Relaxed structures: Pm-3m CuAu3(100) on Fm-3m ZrN(100)

5 cells of CuAu3(100) on 8 of ZrN(100), with [02-1] along [001]; the film is strained by +2.5% and +2.5% in the plane and −3.6% along its normal. The learned potential PET-MAD placed the film on the substrate, for up to three pairs of terminations. DFT then relaxed up to 6 Å on each side of the interface, with the rest of the substrate held and the rest of the film rigid, and the same atoms of each slab alone.

The interface (45 Au, 15 Cu, 48 N and 48 Zr atoms), relaxed in r2SCAN+rVV10:
156
Lattice="6.4773 6.4773 0 -6.4773 6.4773 0 0 0 38.4" pbc="T T F"
N -3.234 3.24 7.342
N 0.004 3.24 7.342
N -6.473 6.478 7.342
N -3.234 6.478 7.342
N 0.004 6.478 7.342
N 3.243 6.478 7.342
N -3.234 9.717 7.342
N 0.004 9.717 7.342
Zr -1.618 1.62 7.545
Zr 1.621 1.62 7.545
Zr -4.856 4.858 7.545
Zr -1.618 4.858 7.545
Zr 1.621 4.858 7.545
Zr 4.86 4.858 7.545
Zr -1.618 8.097 7.545
Zr 1.621 8.097 7.545
N -1.617 1.619 9.697
Zr -0.001 3.237 9.73
Zr 3.238 3.237 9.73
N -4.856 4.857 9.697
N -1.617 4.857 9.697
N 1.621 4.857 9.697
Zr -3.239 6.476 9.73
Zr 0 6.476 9.73
Zr 3.238 6.476 9.73
Zr 6.477 6.476 9.73
N -4.856 8.096 9.697
N -1.617 8.096 9.697
N 1.621 8.096 9.697
Zr -0.001 9.715 9.73
Zr 3.238 9.715 9.73
N -1.617 11.335 9.697
N 0 0 12.006
Zr -1.619 1.619 12.006
Zr 1.619 1.619 12.006
N -3.239 3.239 12.006
N 0 3.239 12.006
N 3.239 3.239 12.006
Zr -4.858 4.858 12.006
Zr -1.619 4.858 12.006
Zr 1.619 4.858 12.006
Zr 4.858 4.858 12.006
N -3.239 6.477 12.006
N 0 6.477 12.006
N 3.239 6.477 12.006
Zr -1.619 8.097 12.006
Zr 1.619 8.097 12.006
N 0 9.716 12.006
Zr 0 0 14.296
N -1.619 1.619 14.296
N 1.619 1.619 14.296
Zr -3.239 3.239 14.296
Zr 0 3.239 14.296
Zr 3.239 3.239 14.296
N -4.858 4.858 14.296
N -1.619 4.858 14.296
N 1.619 4.858 14.296
N 4.858 4.858 14.296
Zr -3.239 6.477 14.296
Zr 0 6.477 14.296
Zr 3.239 6.477 14.296
N -1.619 8.097 14.296
N 1.619 8.097 14.296
Zr 0 9.716 14.296
Zr 1.607 1.629 16.577
Zr -1.636 4.845 16.574
Zr -4.85 4.856 16.571
Zr 1.622 4.863 16.572
Zr 4.864 4.878 16.574
Zr -1.627 8.097 16.577
Zr 1.638 8.082 16.572
Zr 4.853 8.095 16.577
N -0.01 3.248 16.697
N 3.243 3.242 16.69
N -6.468 6.485 16.698
N -3.239 6.484 16.698
N -0.01 6.48 16.682
N 3.248 6.471 16.709
N -0.001 9.709 16.675
N 3.232 9.704 16.704
N 1.6 4.866 18.735
N 1.617 11.326 18.735
N -1.594 1.611 18.803
N 1.601 1.689 18.786
N -1.681 4.83 18.783
N 1.637 8.041 18.789
N -1.557 11.353 18.792
Zr 3.182 3.22 18.939
Zr 0.057 6.501 18.929
Zr -0.024 9.77 18.917
Zr -0.044 3.305 18.974
Zr -3.215 6.418 18.958
Zr 3.28 6.419 19.02
Zr -6.416 6.514 18.978
N -1.636 8.107 18.956
Zr 3.168 9.672 19
Cu -1.54 8.059 21.111
Au 4.6 8.204 21.313
Au 3.243 4.428 21.425
Au -0.37 5.482 21.442
Au -4.511 6.684 21.406
Au 0.91 9.559 21.47
Cu 2.113 6.896 21.642
Cu -0.499 12.039 21.647
Cu 0.772 3.06 21.685
Cu -3.137 4.248 21.674
Au -3.696 8.793 23.239
Au -2.439 6.282 23.261
Au 0.11 7.522 23.319
Au -1.189 10.032 23.268
Au 0.132 1.082 23.351
Au -1.187 3.631 23.403
Au 4.078 6.237 23.396
Au 2.745 8.784 23.448
Au 1.448 4.944 23.547
Au 1.417 11.41 23.548
Cu -1.815 8.164 25.242
Cu 0.826 2.959 25.268
Au 3.436 4.248 25.285
Cu -3.079 4.321 25.283
Au -0.566 5.598 25.294
Au -4.367 6.937 25.279
Cu 2.072 6.883 25.301
Au 4.702 8.161 25.323
Au 0.751 9.42 25.299
Cu -0.529 12.034 25.284
Au 0.145 1.043 27.201
Au -1.151 3.633 27.2
Au 1.44 4.929 27.201
Au -2.446 6.225 27.201
Au 4.03 6.224 27.2
Au 0.144 7.519 27.2
Au -3.742 8.815 27.2
Au 2.736 8.816 27.201
Au -1.151 10.111 27.201
Au 1.439 11.406 27.2
Au 3.383 4.28 29.117
Au -0.503 5.575 29.117
Au -4.39 6.871 29.117
Au 4.678 8.166 29.117
Au 0.792 9.462 29.117
Cu 0.794 2.989 29.168
Cu -3.092 4.284 29.168
Cu 2.09 6.875 29.168
Cu -1.796 8.171 29.168
Cu -0.501 12.057 29.168
Au 0.147 1.044 31.015
Au -1.148 3.632 31.017
Au 1.442 4.931 31.015
Au -2.444 6.226 31.015
Au 4.034 6.223 31.017
Au 0.147 7.519 31.017
Au -3.739 8.814 31.017
Au 2.738 8.817 31.015
Au -1.148 10.113 31.015
Au 1.443 11.405 31.017

The strained slab of Pm-3m CuAu3(100) alone (45 Au and 15 Cu atoms), relaxed in r2SCAN+rVV10:
60
Lattice="6.4773 6.4773 0 -6.4773 6.4773 0 0 0 23.04" pbc="T T F"
Au 3.334 4.43 6.716
Au -0.411 5.621 6.729
Au -4.416 6.712 6.705
Au 4.612 8.159 6.735
Au 0.834 9.405 6.736
Cu 0.765 3.087 6.931
Cu -3.174 4.234 6.944
Cu 2.098 6.884 6.945
Cu -1.681 8.089 6.93
Cu -0.518 12.089 6.938
Au -3.716 8.796 8.541
Au 0.166 1.096 8.637
Au -1.17 10.095 8.619
Au -1.177 3.652 8.654
Au 1.448 4.919 8.747
Au -2.448 6.206 8.66
Au 4.058 6.231 8.739
Au 0.163 7.511 8.748
Au 2.733 8.81 8.748
Au 1.391 11.395 8.728
Cu 0.81 2.973 10.571
Au 3.401 4.231 10.613
Cu -3.099 4.302 10.594
Au -0.526 5.559 10.634
Au -4.385 6.909 10.601
Cu 2.097 6.859 10.62
Cu -1.828 8.162 10.563
Au 4.711 8.178 10.63
Au 0.763 9.473 10.64
Cu -0.5 12.062 10.591
Au 0.145 1.042 12.543
Au -1.152 3.632 12.542
Au 1.44 4.928 12.543
Au -2.446 6.224 12.543
Au 4.03 6.223 12.542
Au 0.144 7.518 12.542
Au -3.743 8.814 12.542
Au 2.736 8.815 12.543
Au -1.151 10.11 12.543
Au 1.439 11.405 12.542
Cu 0.794 2.988 14.51
Cu -3.092 4.283 14.51
Au 3.383 4.279 14.46
Au -0.504 5.575 14.46
Au -4.39 6.87 14.46
Cu 2.09 6.874 14.51
Cu -1.797 8.17 14.51
Au 4.678 8.165 14.46
Au 0.792 9.461 14.46
Cu -0.501 12.056 14.51
Au 0.147 1.044 16.357
Au -1.149 3.631 16.359
Au 1.442 4.93 16.357
Au -2.444 6.225 16.357
Au 4.033 6.222 16.359
Au 0.147 7.518 16.359
Au -3.739 8.813 16.359
Au 2.738 8.816 16.357
Au -1.149 10.112 16.357
Au 1.442 11.404 16.359

The interface (45 Au, 15 Cu, 48 N and 48 Zr atoms), relaxed in r2SCAN+rVV10:
156
Lattice="6.4773 6.4773 0 -6.4773 6.4773 0 0 0 38.4" pbc="T T F"
N -3.234 3.24 7.22
N 0.004 3.24 7.22
N -6.473 6.478 7.22
N -3.234 6.478 7.22
N 0.004 6.478 7.22
N 3.243 6.478 7.22
N -3.234 9.717 7.22
N 0.004 9.717 7.22
Zr -1.618 1.62 7.424
Zr 1.621 1.62 7.424
Zr -4.856 4.858 7.424
Zr -1.618 4.858 7.424
Zr 1.621 4.858 7.424
Zr 4.86 4.858 7.424
Zr -1.618 8.097 7.424
Zr 1.621 8.097 7.424
N -1.617 1.619 9.575
Zr -0.001 3.237 9.608
Zr 3.238 3.237 9.608
N -4.856 4.857 9.575
N -1.617 4.857 9.575
N 1.621 4.857 9.575
Zr -3.239 6.476 9.608
Zr 0 6.476 9.608
Zr 3.238 6.476 9.608
Zr 6.477 6.476 9.608
N -4.856 8.096 9.575
N -1.617 8.096 9.575
N 1.621 8.096 9.575
Zr -0.001 9.715 9.608
Zr 3.238 9.715 9.608
N -1.617 11.335 9.575
N 0 0 11.885
Zr -1.619 1.619 11.885
Zr 1.619 1.619 11.885
N -3.239 3.239 11.885
N 0 3.239 11.885
N 3.239 3.239 11.885
Zr -4.858 4.858 11.885
Zr -1.619 4.858 11.885
Zr 1.619 4.858 11.885
Zr 4.858 4.858 11.885
N -3.239 6.477 11.885
N 0 6.477 11.885
N 3.239 6.477 11.885
Zr -1.619 8.097 11.885
Zr 1.619 8.097 11.885
N 0 9.716 11.885
Zr 0 0 14.175
N -1.619 1.619 14.175
N 1.619 1.619 14.175
Zr -3.239 3.239 14.175
Zr 0 3.239 14.175
Zr 3.239 3.239 14.175
N -4.858 4.858 14.175
N -1.619 4.858 14.175
N 1.619 4.858 14.175
N 4.858 4.858 14.175
Zr -3.239 6.477 14.175
Zr 0 6.477 14.175
Zr 3.239 6.477 14.175
N -1.619 8.097 14.175
N 1.619 8.097 14.175
Zr 0 9.716 14.175
Zr -1.633 1.64 16.463
Zr 1.63 1.63 16.458
Zr -4.844 4.845 16.462
Zr -1.634 4.846 16.463
Zr 1.627 4.849 16.459
Zr 4.845 4.854 16.46
Zr -1.626 8.112 16.46
Zr 1.636 8.115 16.461
N -0.001 0.002 16.554
N -3.238 3.245 16.602
N 0.002 3.241 16.573
N 3.239 3.244 16.609
N -3.238 6.483 16.569
N 0 6.48 16.553
N 3.237 6.482 16.57
N 0.001 9.72 16.572
N -1.618 8.076 18.647
N 4.853 8.077 18.646
N 1.596 1.624 18.66
N -4.856 4.89 18.668
N -1.59 4.866 18.652
N 1.621 4.885 18.67
N 1.597 8.108 18.661
N -1.597 11.345 18.656
Zr 0.009 3.223 18.846
Zr -3.248 6.508 18.836
Zr -0.017 6.466 18.803
Zr 3.231 6.512 18.84
Zr 6.461 6.466 18.804
Zr 0.012 9.698 18.84
Zr 3.26 3.264 18.946
Zr -3.217 3.272 19.038
Au -1.26 2.895 21.446
Au 1.341 4.16 21.402
Au 2.671 7.994 21.428
Au -3.872 8.062 21.417
Au -1.296 9.306 21.446
Au 1.297 10.531 21.409
Au -2.643 5.449 21.453
Au 3.939 5.434 21.463
Au 0.026 0.263 21.588
Au -0.002 6.717 21.587
Au 0.686 2.258 23.397
Au -3.231 3.495 23.381
Cu 3.248 3.51 23.384
Cu -0.621 4.78 23.413
Cu -4.508 6.088 23.404
Au 1.99 6.082 23.4
Au -1.978 7.385 23.413
Cu 4.539 7.384 23.421
Cu 0.672 8.69 23.401
Au -0.602 11.227 23.405
Au 0.02 0.269 25.28
Au -1.278 2.857 25.3
Au 1.317 4.162 25.323
Au -2.576 5.438 25.308
Au 3.918 5.433 25.306
Au 0.02 6.754 25.284
Au -3.878 8.043 25.321
Au 2.62 8.034 25.308
Au -1.292 9.326 25.311
Au 1.32 10.616 25.318
Au 0.669 2.206 27.214
Au -3.218 3.502 27.214
Cu 3.254 3.503 27.232
Cu -0.632 4.798 27.232
Cu -4.519 6.094 27.232
Au 1.964 6.093 27.214
Au -1.922 7.388 27.214
Cu 4.549 7.389 27.232
Cu 0.663 8.684 27.232
Au -0.627 11.275 27.214
Au 0.021 0.263 29.161
Au -1.274 2.853 29.161
Au 1.316 4.149 29.161
Au -2.57 5.444 29.161
Au 3.908 5.444 29.161
Au 0.022 6.74 29.161
Au -3.865 8.035 29.161
Au 2.612 8.035 29.161
Au -1.275 9.331 29.161
Au 1.317 10.626 29.161
Cu 3.261 3.502 30.898
Cu -0.625 4.798 30.898
Cu -4.512 6.093 30.898
Cu 4.557 7.389 30.898
Cu 0.67 8.684 30.898
Au 0.668 2.206 31.131
Au -3.218 3.501 31.131
Au 1.964 6.092 31.131
Au -1.923 7.388 31.131
Au -0.627 11.274 31.131

The strained slab of Pm-3m CuAu3(100) alone (45 Au and 15 Cu atoms), relaxed in r2SCAN+rVV10:
60
Lattice="6.4773 6.4773 0 -6.4773 6.4773 0 0 0 23.04" pbc="T T F"
Au 0.024 0.287 6.695
Au -1.271 2.879 6.696
Au 1.32 4.173 6.695
Au -2.567 5.469 6.695
Au 3.911 5.47 6.696
Au 0.025 6.766 6.696
Au -3.862 8.061 6.696
Au 2.615 8.059 6.695
Au -1.271 9.355 6.695
Au 1.32 10.652 6.696
Cu 3.261 3.528 8.546
Cu -0.625 4.824 8.546
Cu -4.511 6.119 8.546
Cu 4.557 7.415 8.546
Cu 0.671 8.71 8.546
Au 0.671 2.23 8.594
Au -3.215 3.526 8.594
Au 1.966 6.116 8.594
Au -1.92 7.412 8.594
Au -0.624 11.298 8.594
Au 0.022 0.288 10.51
Au -1.271 2.879 10.511
Au 1.317 4.174 10.51
Au -2.569 5.47 10.51
Au 3.911 5.47 10.511
Au 0.024 6.765 10.511
Au -3.862 8.06 10.511
Au 2.613 8.061 10.51
Au -1.273 9.356 10.51
Au 1.32 10.651 10.511
Au 0.673 2.23 12.428
Au -3.213 3.526 12.428
Cu 3.258 3.526 12.446
Cu -0.628 4.822 12.446
Cu -4.514 6.117 12.446
Au 1.968 6.117 12.428
Au -1.918 7.412 12.428
Cu 4.554 7.413 12.446
Cu 0.667 8.708 12.446
Au -0.622 11.299 12.428
Au 0.025 0.286 14.375
Au -1.269 2.877 14.375
Au 1.321 4.173 14.375
Au -2.566 5.468 14.375
Au 3.912 5.468 14.375
Au 0.026 6.763 14.375
Au -3.86 8.059 14.375
Au 2.616 8.059 14.375
Au -1.27 9.355 14.375
Au 1.321 10.65 14.375
Cu 3.265 3.526 16.111
Cu -0.621 4.822 16.111
Cu -4.507 6.117 16.111
Cu 4.561 7.413 16.111
Cu 0.674 8.708 16.111
Au 0.672 2.23 16.345
Au -3.214 3.525 16.345
Au 1.968 6.116 16.345
Au -1.919 7.411 16.345
Au -0.623 11.298 16.345
